Relaxed crystal structures

KNbO(P2O7) (P21/c), relaxed in r2SCAN:
{"group": "P2_1/c", "cell": {"a": 5.174, "b": 11.831, "c": 12.78, "beta": 113.04}, "sites": [["K", "4e", 0.1742, 0.1351, 0.4447], ["Nb", "4e", 0.4124, 0.1229, 0.1701], ["P", "4e", 0.1086, 0.6898, 0.8506], ["P", "4e", 0.1131, 0.0626, 0.8637], ["O", "4e", 0.0611, 0.1724, 0.7848], ["O", "4e", 0.0636, 0.2186, 0.1203], ["O", "4e", 0.1344, 0.5835, 0.9145], ["O", "4e", 0.177, 0.517, 0.6543], ["O", "4e", 0.2622, 0.5239, 0.3179], ["O", "4e", 0.2805, 0.1046, 0.9806], ["O", "4e", 0.3903, 0.7411, 0.8622], ["O", "4e", 0.4833, 0.6443, 0.186]]}

RbNbO(P2O7) (P21/c), relaxed in r2SCAN:
{"group": "P2_1/c", "cell": {"a": 5.206, "b": 12.035, "c": 13.001, "beta": 113.3}, "sites": [["Rb", "4e", 0.1999, 0.1279, 0.4585], ["Nb", "4e", 0.4188, 0.1119, 0.1756], ["P", "4e", 0.0964, 0.7009, 0.8368], ["P", "4e", 0.1186, 0.0688, 0.87], ["O", "4e", 0.0731, 0.1794, 0.7959], ["O", "4e", 0.0819, 0.2108, 0.1369], ["O", "4e", 0.1354, 0.5975, 0.9025], ["O", "4e", 0.172, 0.5231, 0.6526], ["O", "4e", 0.2779, 0.1069, 0.9871], ["O", "4e", 0.2725, 0.513, 0.3249], ["O", "4e", 0.3713, 0.7454, 0.346], ["O", "4e", 0.465, 0.621, 0.1809]]}

NaNbO(P2O7) (P21/c), relaxed in r2SCAN:
{"group": "P2_1/c", "cell": {"a": 5.167, "b": 11.399, "c": 13.459, "beta": 118.46}, "sites": [["Na", "4e", 0.1086, 0.1345, 0.4643], ["Nb", "4e", 0.4416, 0.1404, 0.161], ["P", "4e", 0.1021, 0.666, 0.8572], ["P", "4e", 0.0711, 0.0553, 0.8645], ["O", "4e", 0.0501, 0.1541, 0.7776], ["O", "4e", 0.092, 0.2406, 0.1285], ["O", "4e", 0.1069, 0.5548, 0.9148], ["O", "4e", 0.2324, 0.4982, 0.6833], ["O", "4e", 0.2913, 0.5347, 0.3661], ["O", "4e", 0.164, 0.1179, 0.9735], ["O", "4e", 0.409, 0.7183, 0.894], ["O", "4e", 0.3334, 0.6683, 0.1979]]}

KTaO(P2O7) (P21/c), relaxed in r2SCAN:
{"group": "P2_1/c", "cell": {"a": 5.146, "b": 11.84, "c": 12.775, "beta": 112.79}, "sites": [["K", "4e", 0.1773, 0.1327, 0.4455], ["Ta", "4e", 0.4123, 0.1211, 0.1708], ["P", "4e", 0.1069, 0.6914, 0.8478], ["P", "4e", 0.1155, 0.0642, 0.866], ["O", "4e", 0.0625, 0.1739, 0.7874], ["O", "4e", 0.0654, 0.2168, 0.123], ["O", "4e", 0.1328, 0.5853, 0.9114], ["O", "4e", 0.1748, 0.5183, 0.6507], ["O", "4e", 0.2651, 0.5221, 0.3201], ["O", "4e", 0.2838, 0.1062, 0.9826], ["O", "4e", 0.3893, 0.7431, 0.8588], ["O", "4e", 0.4823, 0.6388, 0.1832]]}

KNbAs2O8 (P21/c), relaxed in r2SCAN:
{"group": "P2_1/c", "cell": {"a": 5.263, "b": 12.205, "c": 13.093, "beta": 111.57}, "sites": [["K", "4e", 0.1728, 0.1343, 0.4441], ["Nb", "4e", 0.3926, 0.122, 0.1674], ["As", "4e", 0.1232, 0.6912, 0.8537], ["As", "4e", 0.1367, 0.0601, 0.8697], ["O", "4e", 0.0723, 0.178, 0.7876], ["O", "4e", 0.0403, 0.2074, 0.1068], ["O", "4e", 0.1479, 0.5798, 0.9248], ["O", "4e", 0.1707, 0.5178, 0.6349], ["O", "4e", 0.2646, 0.533, 0.3069], ["O", "4e", 0.3409, 0.1087, 0.988], ["O", "4e", 0.4251, 0.7382, 0.8553], ["O", "4e", 0.5471, 0.6366, 0.1949]]}
